Relaxed point defects in Sc3In2Te6 (C2/m)

Each is one defect in a periodic cell, named by the atoms that it adds and removes. Nearby atoms may have rearranged, and its site needn't be the most stable one. Unless it was free, the lattice is the bulk crystal's, which may come from another functional.

One interstitial H atom (HIn6Sc9Te18), relaxed in r2SCAN+rVV10 with the lattice free:
34
Lattice="1.1904 6.2453 7.5991 1.1566 -6.2841 7.6352 11.982 0.0098 7.604" pbc="T T T"
Te 3.53 -2.055 5.881
Te 3.559 2.051 5.867
Te 7.169 0.007 5.952
Sc 4.73 -4.047 7.523
Sc 4.773 0.005 7.608
Sc 1.183 2.128 7.6
Sc 4.73 4.057 7.558
Te 2.37 -0.008 9.249
Te 2.379 -4.183 9.308
Te 5.962 -2.109 9.285
Te 9.587 0.013 9.256
Te 5.976 2.079 9.287
Te 2.382 4.169 9.291
H 4.653 -5.238 9.413
In 3.558 -2.051 11.425
In 10.758 -2.066 11.415
In 3.546 2.033 11.391
In 10.782 2.08 11.402
In 7.222 -4.15 11.484
In 7.21 4.082 11.536
Te 11.939 -4.172 13.55
Te 11.965 0.006 13.545
Te 8.363 2.054 13.548
Te 11.966 4.179 13.513
Te 8.341 -2.085 13.57
Te 4.761 -0.027 13.597
Sc 9.541 -4.15 15.241
Sc 13.127 -2.116 15.22
Sc 9.623 0.015 15.189
Sc 9.571 4.144 15.214
Te 10.715 -2.072 16.915
Te 10.763 2.087 16.894
Te 7.165 -0.144 16.962
Sc 14.322 -0.026 22.824

One interstitial N atom (In12NSc18Te36), relaxed in r2SCAN+rVV10 with the lattice free:
67
Lattice="0.0204 12.4741 -0.0493 10.753 -18.6935 0.0448 22.7516 -56.0355 -14.8827" pbc="T T T"
Sc 29.939 -64.356 -14.858
Sc 26.389 -62.265 -14.866
Sc 26.37 -58.124 -14.86
Sc 22.813 -47.626 -14.901
Te 20.405 -43.548 -13.274
Te 27.582 -60.175 -13.187
Te 27.625 -55.983 -13.23
Te 23.986 -53.892 -13.212
Te 27.574 -51.861 -13.171
Te 24.004 -49.803 -13.233
Te 20.389 -47.709 -13.187
Te 24.004 -45.601 -13.192
Te 20.417 -39.406 -13.239
In 25.069 -51.695 -11.181
In 21.59 -41.537 -11.199
In 17.971 -39.418 -11.192
In 18.172 -35.26 -11.232
In 25.189 -47.711 -11.149
In 21.602 -45.605 -11.139
Te 26.127 -54.29 -10.136
Te 19.157 -41.528 -9.188
Te 22.85 -39.495 -9.154
Te 19.085 -33.269 -9.186
Te 15.577 -26.948 -9.16
Te 22.735 -47.779 -9.121
Te 22.774 -43.583 -9.069
Te 19.042 -37.313 -9.11
Te 15.589 -31.251 -9.149
N 15.563 -35.32 -8.122
Sc 20.352 -39.482 -7.486
Sc 20.362 -35.263 -7.463
Sc 16.608 -33.59 -7.515
Sc 13.198 -31.146 -7.457
Sc 16.806 -29.004 -7.495
Sc 13.173 -27.04 -7.471
Sc 16.575 -24.626 -7.524
Sc 13.547 -22.796 -7.534
Sc 20.352 -43.581 -7.447
Te 17.936 -31.204 -5.954
Te 17.963 -26.924 -5.879
Te 10.852 -22.812 -5.897
Te 10.806 -18.695 -5.9
Te 10.779 -14.505 -5.861
Te 14.414 -29.066 -5.805
Te 18.019 -35.341 -5.677
Te 14.311 -24.957 -5.72
Te 14.405 -20.69 -5.731
In 8.421 -10.382 -3.94
In 12.001 -16.618 -3.757
In 8.385 -14.43 -3.751
In 15.641 -27 -3.711
In 15.575 -22.847 -3.711
In 11.938 -20.77 -3.724
Te 9.582 -16.611 -1.669
Te 13.201 -14.507 -1.683
Te 6.027 -10.373 -1.663
Te 9.583 -8.299 -1.655
Te 6.008 -2.053 -1.684
Te 13.17 -22.837 -1.587
Te 13.18 -18.683 -1.586
Te 9.615 -12.406 -1.601
Te 6.012 -6.229 -1.637
Sc 10.771 -14.561 -0.019
Sc 7.218 -12.47 0.011
Sc 7.225 -4.09 -0.017
Sc 0.023 0.017 -0.005
Sc 3.641 2.148 -0.044

One interstitial O atom (In12OSc18Te36), relaxed in r2SCAN+rVV10 with the lattice free:
67
Lattice="0.0036 -12.5166 -0.0313 -10.8373 -18.7718 -0.0241 22.9422 56.2793 -14.9039" pbc="T T T"
Sc 22.851 52.074 -14.902
Te 16.897 37.5 -13.397
Te 20.503 43.766 -13.418
Te 9.634 20.754 -13.344
Te 13.299 27.055 -13.32
Te 9.677 29.167 -13.33
Te 13.285 31.215 -13.346
Te 16.934 33.318 -13.325
Te 13.261 35.407 -13.274
Te 16.88 41.636 -13.33
In 7.274 20.793 -11.256
In 7.262 16.709 -11.214
In 10.803 27.054 -11.232
In 14.518 29.126 -11.169
In 14.665 33.129 -11.127
In 11.806 23.029 -10.904
Te 9.137 23.076 -10.234
Te 8.418 14.592 -9.086
Te 4.813 16.707 -9.103
Te 12.056 20.791 -9.083
Te 12.093 29.189 -9.067
Te 4.919 8.379 -9.002
Te 4.958 12.389 -8.95
Te 8.426 18.818 -9.014
Te 11.996 25.119 -8.888
O 8.024 10.384 -7.702
Sc 9.182 12.075 -7.701
Sc 9.297 21.33 -7.712
Sc 2.44 4.115 -7.453
Sc 6.035 6.235 -7.399
Sc 2.498 8.447 -7.354
Sc 2.495 12.46 -7.395
Sc 6.022 14.655 -7.429
Sc 9.682 16.632 -7.433
Sc 6.162 10.315 -7.173
Te 0.02 0.068 -5.898
Te 0 -4.219 -5.794
Te -0.021 4.194 -5.839
Te 3.608 2.105 -5.747
Te 3.624 6.233 -5.746
Te 7.266 16.643 -5.71
Te 3.607 10.45 -5.575
Te 7.138 12.64 -5.588
Te 7.241 8.135 -5.513
In 1.048 -2.051 -3.914
In -2.381 -8.33 -3.833
In 1.148 2.051 -3.796
In -2.334 -4.186 -3.748
In 4.83 4.173 -3.738
In 4.77 8.268 -3.685
Te -4.824 -16.694 -1.814
Te -1.221 -10.4 -1.785
Te -4.837 -8.376 -1.789
Te 2.378 4.162 -1.763
Te -4.877 -12.535 -1.718
Te -1.232 -6.273 -1.744
Te 2.343 -4.129 -1.715
Te -1.218 -2.124 -1.719
Te 2.331 -0.055 -1.725
Sc -7.27 -25.028 -0.088
Sc -7.166 -20.902 -0.101
Sc -7.267 -16.677 -0.122
Sc -3.64 -14.675 -0.058
Sc -0.049 -12.471 -0.081
Sc -3.615 -10.399 -0.07
Sc -0.006 -8.399 -0.055
Sc -3.628 -6.269 -0.081

One interstitial C atom (CIn12Sc18Te36), relaxed in r2SCAN+rVV10 with the lattice free:
67
Lattice="0.0184 12.4785 -0.0177 10.7611 -18.7019 0.0105 22.7528 -56.0976 -14.9809" pbc="T T T"
Sc 29.925 -64.44 -14.963
Sc 26.371 -62.347 -14.971
Sc 26.361 -58.207 -14.98
Sc 22.79 -47.711 -14.971
Te 20.381 -43.625 -13.352
Te 27.558 -60.257 -13.295
Te 27.592 -56.091 -13.35
Te 23.946 -53.994 -13.329
Te 27.56 -51.939 -13.275
Te 23.982 -49.901 -13.285
Te 23.985 -45.675 -13.287
Te 20.386 -39.486 -13.309
Te 20.35 -47.797 -13.239
In 21.578 -41.59 -11.259
In 17.959 -39.473 -11.256
In 18.171 -35.274 -11.26
In 25.096 -51.725 -11.242
In 25.176 -47.737 -11.208
In 21.617 -45.648 -11.199
Te 26.16 -54.297 -10.262
Te 22.742 -47.813 -9.172
Te 19.154 -41.559 -9.23
Te 22.848 -39.526 -9.207
Te 19.051 -37.353 -9.164
Te 19.089 -33.295 -9.222
Te 15.59 -31.27 -9.179
Te 15.572 -26.96 -9.19
Te 22.79 -43.609 -9.121
C 15.556 -35.347 -8.23
Sc 20.357 -43.619 -7.512
Sc 20.356 -39.513 -7.537
Sc 20.349 -35.302 -7.502
Sc 16.622 -33.585 -7.521
Sc 13.194 -31.19 -7.493
Sc 16.79 -29.024 -7.522
Sc 13.173 -27.061 -7.496
Sc 16.589 -24.672 -7.513
Sc 13.506 -22.814 -7.513
Te 17.945 -31.214 -5.973
Te 17.963 -26.968 -5.88
Te 10.821 -22.842 -5.896
Te 10.8 -18.724 -5.901
Te 10.768 -14.534 -5.862
Te 14.399 -29.095 -5.829
Te 18.028 -35.374 -5.697
Te 14.317 -24.997 -5.718
Te 14.39 -20.711 -5.707
In 8.402 -10.402 -3.925
In 15.62 -27.027 -3.751
In 11.93 -20.799 -3.751
In 11.982 -16.645 -3.769
In 8.378 -14.46 -3.777
In 15.571 -22.884 -3.749
Te 9.561 -16.631 -1.713
Te 13.19 -14.541 -1.697
Te 6.009 -10.391 -1.684
Te 9.566 -8.334 -1.661
Te 5.988 -6.254 -1.655
Te 6.001 -2.082 -1.699
Te 13.15 -22.873 -1.634
Te 13.161 -18.709 -1.639
Te 9.595 -12.429 -1.613
Sc 10.759 -18.697 -0.006
Sc 10.757 -14.594 -0.04
Sc 7.19 -12.497 -0.01
Sc 7.2 -4.12 -0.02
Sc 3.61 2.114 -0.022

One interstitial F atom (FIn12Sc18Te36), relaxed in r2SCAN+rVV10 with the lattice free:
67
Lattice="-9.5022 -0.0583 -15.0004 -20.2947 -6.347 -14.9856 -40.6076 -0.0852 -29.913" pbc="T T T"
In -59.726 -4.42 -48.596
Te -54.974 -4.498 -46.779
Sc -53.69 -2.468 -45.163
Sc -57.261 -4.339 -44.94
Te -48.905 -6.433 -43.346
Te -52.512 -4.374 -43.338
Te -49.028 -2.303 -43.282
In -54.906 -4.392 -41.188
In -47.821 -4.326 -41.166
Te -46.525 -6.403 -39.054
Te -50.161 -4.319 -39.077
Te -42.98 -4.333 -39.091
Te -46.566 -2.231 -39.093
Te -42.97 -0.153 -39.037
Sc -48.884 -6.341 -37.395
Sc -45.343 -4.27 -37.41
Sc -48.932 -2.297 -37.369
Sc -41.805 -2.309 -37.422
Sc -45.364 -0.15 -37.4
Te -40.541 -4.351 -35.769
Te -40.517 -0.186 -35.831
Te -47.746 -4.328 -35.68
Te -44.157 -2.257 -35.685
In -42.929 -4.443 -33.753
In -35.75 -4.379 -33.693
In -39.299 -2.189 -33.697
Te -41.76 -2.401 -31.948
Te -38.174 -4.306 -31.66
Te -34.663 -2.224 -31.615
Te -34.561 -6.351 -31.532
Te -38.478 -0.105 -31.369
Sc -40.63 -4.298 -30.047
Sc -33.438 -0.132 -29.978
Sc -37.061 -2.228 -29.931
Sc -29.835 -2.228 -29.93
Sc -33.442 -4.142 -29.804
Te -28.567 -4.312 -28.268
Te -35.827 -0.114 -28.301
Te -35.906 -4.271 -28.228
Te -32.198 -2.034 -28.216
Te -32.194 -5.699 -27.521
In -27.221 -2.082 -26.277
In -34.61 -2.195 -26.169
In -30.417 -4.231 -26.037
Te -26.234 -4.302 -24.151
Te -29.88 -2.179 -24.19
Te -22.652 -2.219 -24.147
Sc -28.625 -4.268 -22.474
Sc -21.45 -4.271 -22.469
Sc -25.051 -2.246 -22.477
Sc -21.48 -0.09 -22.482
Te -23.859 -4.307 -20.792
Te -27.459 -2.2 -20.804
Te -20.257 -2.195 -20.815
Te -23.848 -0.099 -20.803
In -22.709 -2.219 -18.709
In -15.483 -2.101 -18.692
Te -21.54 -0.122 -16.664
Te -17.919 -2.185 -16.626
Te -21.59 -4.272 -16.512
Sc -16.694 -0.066 -14.977
Sc -9.885 -0.092 -14.759
F -11.673 -1.115 -14.625
Te -15.354 -2.167 -13.405
In -10.841 -2.101 -11.316
Te -9.551 -0.064 -9.139
Te -7.154 -0.034 -5.849
